Relaxed structures: Pt2Ge on BAs(001)

The contact is strained to fit the semiconductor's face, in one or more orientations, and the learned potential PET-MAD chose the terminations. DFT then relaxed each cell, with the semiconductor's middle held.

A periodic cell with two interfaces (As41B36Ge12Pt25), relaxed in r2SCAN:
114
Lattice="-6.769 0 0 -3.3845 -6.769 0 4.3906 2.8087 37.2336" pbc="T T T"
As -6.769 -5.077 0.598
As -3.385 -5.077 0.598
As -6.769 -1.692 0.598
As -3.385 -1.692 0.598
B -8.461 -5.077 1.795
B -5.077 -5.077 1.795
B -5.077 -1.692 1.795
B -1.692 -1.692 1.795
As -5.077 -3.385 2.991
As -1.692 -3.385 2.991
As -5.077 0 2.991
As -1.692 0 2.991
B -6.772 -3.387 4.191
B -3.385 -3.387 4.188
B -3.389 -0.003 4.189
B 0.001 -0.003 4.187
As -6.768 -5.082 5.386
As -3.393 -5.081 5.38
As -6.778 -1.692 5.387
As -3.393 -1.697 5.387
B -8.469 -5.08 6.559
B -5.077 -5.09 6.594
B -5.089 -1.727 6.583
B -1.703 -1.664 6.586
As -1.704 -3.366 7.734
As -5.095 -0.022 7.73
As -5.092 -3.427 7.812
As -1.705 0.019 7.836
B -6.824 -3.429 8.992
B -3.357 -3.387 8.958
B -3.462 0.022 8.992
B 0.044 -0.019 8.992
As -3.076 -5.074 10.142
As -3.407 -1.679 10.13
As -7.264 -5.083 10.189
As -6.731 -1.744 10.163
Pt -1.7 -1.521 11.773
Pt -5.014 -1.969 11.9
Pt -4.045 -4.935 12.364
Ge -6.458 -5.092 12.678
Ge 0.348 -0.342 13.074
Ge -2.908 -3.066 13.526
Pt -7.002 -2.825 13.624
Pt -3.267 -0.581 13.793
Pt -1.743 -5.303 14.103
Pt -4.852 -4.144 14.871
Pt -0.628 -0.082 15.293
Pt -2.124 -2.495 15.853
Ge -6.286 -2.391 15.977
Ge -3.069 -0.259 16.205
Ge -3.002 -4.92 16.551
Pt -7.256 -4.71 16.599
Pt -5.293 -0.448 17.191
Pt -4.371 -3.13 17.59
Pt -1.685 0.77 17.999
Pt -0.64 -1.925 18.357
Pt -2.155 -4.342 19.047
Ge -6.416 -4.21 19.053
Ge -2.909 -1.972 19.213
Ge 0.221 0.042 19.554
Pt -4.047 0.142 19.659
Pt -5.286 -2.367 20.354
Pt -4.429 -4.963 20.715
Pt -0.447 -4.263 21.562
Pt -2.91 -1.494 21.716
Pt -0.247 -0.608 22.035
Ge -4.749 0.117 22.052
Ge -2.8 -3.899 22.301
Ge -2.18 0.791 22.726
As -5.868 -2.634 22.855
Pt -3.79 -2.494 24.197
Pt -1.067 -2.306 24.178
Pt -4.178 1.211 24.164
Pt -0.27 1.244 24.202
As -4.062 -0.609 25.756
As -0.7 -0.562 25.802
As -0.728 -3.922 25.924
As -4.066 -3.985 25.985
B 1.015 -0.605 26.987
B -2.395 -0.543 27.002
B -5.794 -3.95 27.083
B -2.378 -3.96 27.143
As -2.384 -2.231 28.255
As 1.012 -2.249 28.253
As -2.399 1.109 28.251
As 1.005 1.08 28.252
B -0.688 -2.25 29.449
B -0.694 1.107 29.446
B -4.07 -2.25 29.458
B 2.689 1.099 29.459
As -4.07 -3.959 30.637
As -0.693 -3.958 30.636
As -4.074 -0.575 30.665
As -0.691 -0.572 30.656
B -5.765 -3.959 31.837
B -2.381 -3.959 31.843
B -2.381 -0.576 31.855
B 1.001 -0.573 31.854
As -2.379 -2.269 33.045
As 1.004 -2.269 33.042
As -2.379 1.12 33.043
As 1.005 1.119 33.045
B -4.071 -2.268 34.242
B -0.686 -2.268 34.242
B -0.686 1.116 34.242
B 2.698 1.116 34.242
As -4.071 -3.96 35.439
As -0.686 -3.96 35.439
As -4.071 -0.576 35.439
As -0.686 -0.576 35.439
B -5.763 -3.96 36.635
B -2.378 -3.96 36.635
B -2.378 -0.576 36.635
B 1.006 -0.576 36.635

A periodic cell with two interfaces (As40B36Ge14Pt28), relaxed in r2SCAN:
118
Lattice="6.769 0 0 0 6.769 0 2.8513 1.6886 38.5758" pbc="T T T"
As 3.385 1.692 0.598
As 6.769 1.692 0.598
As 3.385 5.077 0.598
As 6.769 5.077 0.598
B 1.692 1.692 1.795
B 5.077 1.692 1.795
B 1.692 5.077 1.795
B 5.077 5.077 1.795
As 1.692 3.385 2.992
As 5.077 3.385 2.992
As 1.692 6.769 2.992
As 5.077 6.769 2.992
B 3.402 3.385 4.19
B 6.757 3.385 4.194
B 3.402 6.769 4.191
B 6.756 6.769 4.192
As 3.414 1.694 5.39
As 6.753 1.691 5.394
As 3.414 5.075 5.391
As 6.753 5.078 5.395
B 1.704 1.692 6.527
B 1.704 5.077 6.528
B 5.083 1.692 6.655
B 5.083 5.077 6.656
As 1.696 3.384 7.696
As 1.71 6.769 7.697
As 5.076 3.384 7.891
As 5.079 6.769 7.89
B 3.3 3.385 9.001
B 6.858 3.385 8.999
B 3.312 6.769 9.028
B 6.867 6.769 8.974
As 7.189 1.68 10.142
As 7.189 5.089 10.143
As 2.952 1.703 10.176
As 2.952 5.066 10.176
Pt 6.763 1.571 12.512
Pt 6.763 5.197 12.512
Pt 3.158 1.919 12.574
Pt 3.158 4.847 12.575
Ge 4.811 6.768 12.886
Ge 5.182 3.383 13.249
Ge 1.411 1.685 14.665
Ge 1.411 5.08 14.665
Pt 3.202 6.767 14.772
Pt 3.189 3.383 14.934
Pt 5.696 1.543 15.049
Pt 5.696 5.222 15.049
Pt 7.49 3.382 16.557
Pt 7.719 6.767 16.599
Ge 5.096 3.383 16.832
Ge 5.293 6.767 17.04
Pt 3.311 1.641 17.137
Pt 3.311 5.124 17.138
Pt 6.795 1.678 18.743
Ge 1.985 3.382 18.723
Pt 6.795 5.086 18.743
Ge 2.029 6.767 18.85
Pt 4.395 3.382 19.187
Pt 4.429 6.766 19.296
Ge 5.607 1.731 20.913
Pt 7.598 3.382 20.897
Ge 5.607 5.033 20.913
Pt 7.547 6.766 20.938
Pt 3.038 1.7 21.113
Pt 3.038 5.064 21.115
Pt 4.77 6.767 22.547
Pt 4.762 3.382 22.625
Ge 2.337 3.382 23.018
Ge 2.327 6.767 22.995
Pt 7.145 1.712 23.226
Pt 7.146 5.052 23.226
Ge 5.802 3.382 24.845
Ge 5.745 6.766 24.752
Pt 3.996 1.754 24.971
Pt 3.995 5.008 24.972
Pt 8.11 6.766 25.342
Pt 8.148 3.382 25.394
As 7.996 1.663 27.124
As 7.997 5.101 27.124
As 4.481 1.274 27.289
As 4.481 5.49 27.289
B 6.261 1.654 28.318
B 6.261 5.11 28.317
B 2.82 1.647 28.44
B 2.82 5.117 28.439
As 6.227 3.383 29.5
As 2.862 3.383 29.571
As 6.276 6.766 29.591
As 2.803 6.767 29.678
B 7.915 3.381 30.748
B 4.556 3.381 30.758
B 4.554 6.766 30.791
B 7.906 6.767 30.852
As 4.556 1.697 31.977
As 7.915 1.709 31.993
As 4.556 5.066 31.976
As 7.915 5.054 31.991
B 2.853 1.697 33.175
B 6.233 1.699 33.194
B 2.853 5.064 33.174
B 6.233 5.063 33.193
As 2.856 3.381 34.383
As 6.232 3.381 34.394
As 2.853 6.765 34.374
As 6.236 6.765 34.383
B 4.544 3.381 35.584
B 7.928 3.381 35.584
B 4.544 6.765 35.584
B 7.928 6.765 35.584
As 4.544 1.689 36.781
As 7.928 1.689 36.781
As 4.544 5.073 36.781
As 7.928 5.073 36.781
B 2.851 1.689 37.977
B 6.236 1.689 37.977
B 2.851 5.073 37.977
B 6.236 5.073 37.977
